Relaxed surfaces of SnPt3 (Pm-3m)

Miller indices refer to the conventional cell with roughly a = 4.0 Å. A slab's termination, or an adsorbate's site, needn't be the most stable one. Unless it was free, the lattice is the bulk crystal's, which may come from another functional.

A (111) slab (12 Pt and 4 Sn atoms), relaxed in RPBE:
16
Lattice="5.7778 0 0 2.8889 5.0037 0 0 0 21.3564" pbc="T T F"
Sn 0 0 6.983
Pt 4.342 2.507 7.192
Pt 7.214 2.507 7.192
Pt 5.778 4.994 7.192
Pt 1.441 0.832 9.517
Pt 4.337 0.832 9.517
Pt 2.889 3.34 9.517
Sn 5.778 3.336 9.459
Pt 5.778 1.664 11.84
Pt 4.33 4.172 11.84
Pt 7.226 4.172 11.84
Sn 2.889 1.668 11.898
Pt 2.889 0.01 14.164
Pt 1.453 2.497 14.164
Pt 4.325 2.497 14.164
Sn 0 0 14.373

A (111) slab with CO added as an adsorbate (1 C, 1 O, 12 Pt and 4 Sn atoms), relaxed in RPBE with the first 8 atoms held:
18
Lattice="5.7778 0 0 2.8889 5.0037 0 0 0 21.3564" pbc="T T F"
Sn 0 0 5.733
Pt 4.342 2.507 5.942
Pt 7.214 2.507 5.942
Pt 5.778 4.994 5.942
Sn 5.778 3.336 8.209
Pt 1.441 0.832 8.267
Pt 4.337 0.832 8.267
Pt 2.889 3.34 8.267
Sn 2.89 1.671 10.584
Pt 5.771 1.679 10.621
Pt 4.345 4.174 10.621
Pt 7.219 4.162 10.621
Sn 0.003 0.003 12.947
Pt 2.904 0.015 13.066
Pt 1.45 2.488 13.061
Pt 4.32 2.512 13.066
C 2.897 1.668 14.418
O 2.893 1.67 15.609

A (111) slab with CO added as an adsorbate (1 C, 1 O, 12 Pt and 4 Sn atoms), relaxed in RPBE with the first 8 atoms held:
18
Lattice="5.7778 0 0 2.8889 5.0037 0 0 0 21.3564" pbc="T T F"
Sn 0 0 5.733
Pt 4.342 2.507 5.942
Pt 7.214 2.507 5.942
Pt 5.778 4.994 5.942
Sn 5.778 3.336 8.209
Pt 1.441 0.832 8.267
Pt 4.337 0.832 8.267
Pt 2.889 3.34 8.267
Sn 2.904 1.675 10.598
Pt 5.838 1.682 10.615
Pt 4.348 4.172 10.621
Pt 7.207 4.189 10.616
Pt 4.367 2.465 12.931
Sn 8.582 4.956 12.951
Pt 2.823 0.012 13.116
Pt 1.466 2.512 13.105
C 2.428 1.424 14.549
O 2.53 1.48 15.725
